Relaxed crystal structures

Be15CdSn16P32 (P-4), relaxed in r2SCAN:
{"group": "P-4", "cell": {"a": 10.875, "c": 10.948}, "sites": [["Be", "1a", 0, 0, 0], ["Be", "2g", 0, 0.5, 0.0002], ["Be", "4h", 0.0007, 0.2499, 0.7499], ["Be", "4h", 0.244, 0.5001, 0.2555], ["Be", "4h", 0.2495, 0.75, 0.4996], ["Cd", "1c", 0.5, 0.5, 0], ["Sn", "1b", 0, 0, 0.5], ["Sn", "1d", 0.5, 0.5, 0.5], ["Sn", "2g", 0, 0.5, 0.5009], ["Sn", "4h", 0.0006, 0.2494, 0.2501], ["Sn", "4h", 0.2465, 0.5003, 0.7466], ["Sn", "4h", 0.2456, 0.7533, 0.9999], ["P", "4h", 0.0971, 0.8767, 0.8746], ["P", "4h", 0.1, 0.375, 0.8752], ["P", "4h", 0.1231, 0.6506, 0.6235], ["P", "4h", 0.1243, 0.6002, 0.1253], ["P", "4h", 0.1252, 0.1498, 0.6251], ["P", "4h", 0.1479, 0.3745, 0.3777], ["P", "4h", 0.35, 0.6252, 0.3753], ["P", "4h", 0.3591, 0.3873, 0.1399]]}

Be15GaSn16P32 (P-4), relaxed in r2SCAN:
{"group": "P-4", "cell": {"a": 10.861, "c": 10.88}, "sites": [["Be", "1a", 0, 0, 0], ["Be", "2g", 0, 0.5, 0.0004], ["Be", "4h", 0, 0.2497, 0.7496], ["Be", "4h", 0.2467, 0.5017, 0.2529], ["Be", "4h", 0.2497, 0.7502, 0.4999], ["Ga", "1c", 0.5, 0.5, 0], ["Sn", "1b", 0, 0, 0.5], ["Sn", "1d", 0.5, 0.5, 0.5], ["Sn", "2g", 0, 0.5, 0.4996], ["Sn", "4h", 0.0004, 0.2496, 0.2508], ["Sn", "4h", 0.2463, 0.498, 0.7467], ["Sn", "4h", 0.2459, 0.7532, 0.0024], ["P", "4h", 0.0978, 0.3749, 0.8752], ["P", "4h", 0.0978, 0.8759, 0.8743], ["P", "4h", 0.1241, 0.599, 0.1256], ["P", "4h", 0.1241, 0.6515, 0.6241], ["P", "4h", 0.1249, 0.151, 0.6249], ["P", "4h", 0.1507, 0.3748, 0.3758], ["P", "4h", 0.3487, 0.625, 0.3756], ["P", "4h", 0.3668, 0.3928, 0.1326]]}

Be15Sn16CP32 (P-4), relaxed in r2SCAN:
{"group": "P-4", "cell": {"a": 10.829, "c": 10.751}, "sites": [["Be", "1a", 0, 0, 0], ["Be", "2g", 0, 0.5, 0.0002], ["Be", "4h", 0.0002, 0.2496, 0.7488], ["Be", "4h", 0.2506, 0.2513, 0.4974], ["Be", "4h", 0.2549, 0.505, 0.2441], ["Sn", "1b", 0, 0, 0.5], ["Sn", "1d", 0.5, 0.5, 0.5], ["Sn", "2g", 0, 0.5, 0.4983], ["Sn", "4h", 0.0003, 0.7503, 0.2506], ["Sn", "4h", 0.2487, 0.2491, 0.0017], ["Sn", "4h", 0.2519, 0.4977, 0.7554], ["C", "1c", 0.5, 0.5, 0], ["P", "4h", 0.0966, 0.8773, 0.8729], ["P", "4h", 0.0978, 0.3736, 0.876], ["P", "4h", 0.1251, 0.6006, 0.1239], ["P", "4h", 0.1259, 0.1517, 0.6229], ["P", "4h", 0.1277, 0.6497, 0.6277], ["P", "4h", 0.1548, 0.3761, 0.3697], ["P", "4h", 0.3497, 0.6254, 0.3748], ["P", "4h", 0.3853, 0.4091, 0.11]]}

Be15GaSn16P32 (P-4), relaxed in HSEsol:
{"group": "P-4", "cell": {"a": 10.773, "c": 10.739}, "sites": [["Be", "1a", 0, 0, 0], ["Be", "2g", 0, 0.5, 0.0003], ["Be", "4h", 0.0001, 0.2497, 0.7497], ["Be", "4h", 0.2466, 0.5018, 0.2529], ["Be", "4h", 0.2497, 0.7502, 0.4999], ["Ga", "1c", 0.5, 0.5, 0], ["Sn", "1b", 0, 0, 0.5], ["Sn", "1d", 0.5, 0.5, 0.5], ["Sn", "2g", 0, 0.5, 0.4996], ["Sn", "4h", 0.0003, 0.2496, 0.251], ["Sn", "4h", 0.2462, 0.498, 0.7464], ["Sn", "4h", 0.2458, 0.7532, 0.0024], ["P", "4h", 0.0978, 0.3748, 0.8752], ["P", "4h", 0.0978, 0.876, 0.8743], ["P", "4h", 0.124, 0.599, 0.1255], ["P", "4h", 0.124, 0.6518, 0.624], ["P", "4h", 0.1249, 0.1511, 0.6248], ["P", "4h", 0.1509, 0.3748, 0.3759], ["P", "4h", 0.3486, 0.6249, 0.3756], ["P", "4h", 0.3664, 0.3925, 0.133]]}

MgBe15Sn16P32 (P-4), relaxed in r2SCAN:
{"group": "P-4", "cell": {"a": 10.869, "c": 10.944}, "sites": [["Mg", "1a", 0, 0, 0], ["Be", "1c", 0.5, 0.5, 0], ["Be", "2g", 0, 0.5, 0.0002], ["Be", "4h", 0.0002, 0.2557, 0.2553], ["Be", "4h", 0.25, 0.4994, 0.7499], ["Be", "4h", 0.25, 0.7496, 0.4996], ["Sn", "1b", 0, 0, 0.5], ["Sn", "1d", 0.5, 0.5, 0.5], ["Sn", "2g", 0, 0.5, 0.5012], ["Sn", "4h", 0.0003, 0.7471, 0.747], ["Sn", "4h", 0.2505, 0.4994, 0.2501], ["Sn", "4h", 0.2529, 0.7461, 1], ["P", "4h", 0.1002, 0.6243, 0.1254], ["P", "4h", 0.1109, 0.1391, 0.138], ["P", "4h", 0.1254, 0.352, 0.3778], ["P", "4h", 0.125, 0.4, 0.8752], ["P", "4h", 0.1251, 0.8498, 0.3753], ["P", "4h", 0.1506, 0.6235, 0.6238], ["P", "4h", 0.3502, 0.3748, 0.6252], ["P", "4h", 0.3765, 0.5974, 0.8747]]}

MnBe15Sn16P32 (P-4), relaxed in r2SCAN:
{"group": "P-4", "cell": {"a": 10.858, "c": 10.932}, "sites": [["Mn", "1a", 0, 0, 0], ["Be", "1c", 0.5, 0.5, 0], ["Be", "2g", 0, 0.5, 0.0002], ["Be", "4h", 0.0001, 0.2546, 0.2542], ["Be", "4h", 0.25, 0.2504, 0.4998], ["Be", "4h", 0.25, 0.5006, 0.75], ["Sn", "1b", 0, 0, 0.5], ["Sn", "1d", 0.5, 0.5, 0.5], ["Sn", "2g", 0, 0.5, 0.5008], ["Sn", "4h", 0.0001, 0.2522, 0.7476], ["Sn", "4h", 0.2505, 0.5004, 0.25], ["Sn", "4h", 0.252, 0.2528, 0.9999], ["P", "4h", 0.1, 0.3755, 0.1252], ["P", "4h", 0.1074, 0.8646, 0.135], ["P", "4h", 0.1251, 0.1504, 0.3753], ["P", "4h", 0.1249, 0.6, 0.8752], ["P", "4h", 0.1254, 0.6486, 0.377], ["P", "4h", 0.1507, 0.3763, 0.6241], ["P", "4h", 0.35, 0.6251, 0.6251], ["P", "4h", 0.3761, 0.4022, 0.8747]]}

Be15InSn16P32 (P-4), relaxed in r2SCAN:
{"group": "P-4", "cell": {"a": 10.889, "c": 10.918}, "sites": [["Be", "1a", 0, 0, 0], ["Be", "2g", 0, 0.5, 0.0005], ["Be", "4h", 0.0003, 0.2497, 0.7496], ["Be", "4h", 0.2439, 0.5015, 0.2555], ["Be", "4h", 0.2495, 0.7502, 0.4995], ["In", "1c", 0.5, 0.5, 0], ["Sn", "1b", 0, 0, 0.5], ["Sn", "1d", 0.5, 0.5, 0.5], ["Sn", "2g", 0, 0.5, 0.5], ["Sn", "4h", 0.0006, 0.2494, 0.2509], ["Sn", "4h", 0.2443, 0.4982, 0.7447], ["Sn", "4h", 0.2438, 0.7548, 0.0026], ["P", "4h", 0.0969, 0.8767, 0.8742], ["P", "4h", 0.098, 0.3749, 0.8752], ["P", "4h", 0.123, 0.6517, 0.6231], ["P", "4h", 0.1238, 0.5991, 0.1258], ["P", "4h", 0.125, 0.1506, 0.625], ["P", "4h", 0.1493, 0.3746, 0.3774], ["P", "4h", 0.349, 0.625, 0.3756], ["P", "4h", 0.359, 0.3856, 0.1401]]}

Be15Sn16BP32 (P-4), relaxed in r2SCAN:
{"group": "P-4", "cell": {"a": 10.81, "c": 10.8}, "sites": [["Be", "1a", 0, 0, 0], ["Be", "2g", 0, 0.5, 0.0002], ["Be", "4h", 0.0004, 0.2497, 0.7496], ["Be", "4h", 0.2499, 0.7496, 0.4989], ["Be", "4h", 0.2534, 0.4967, 0.2465], ["Sn", "1b", 0, 0, 0.5], ["Sn", "1d", 0.5, 0.5, 0.5], ["Sn", "2g", 0, 0.5, 0.4986], ["Sn", "4h", 0.0001, 0.2499, 0.2506], ["Sn", "4h", 0.2504, 0.5022, 0.7514], ["Sn", "4h", 0.2502, 0.7496, 0.9987], ["B", "1c", 0.5, 0.5, 0], ["P", "4h", 0.0976, 0.6254, 0.8752], ["P", "4h", 0.0992, 0.1251, 0.8745], ["P", "4h", 0.1248, 0.401, 0.125], ["P", "4h", 0.125, 0.8485, 0.6243], ["P", "4h", 0.1263, 0.3489, 0.6262], ["P", "4h", 0.1537, 0.6245, 0.3721], ["P", "4h", 0.3487, 0.3748, 0.3754], ["P", "4h", 0.3835, 0.5929, 0.1165]]}
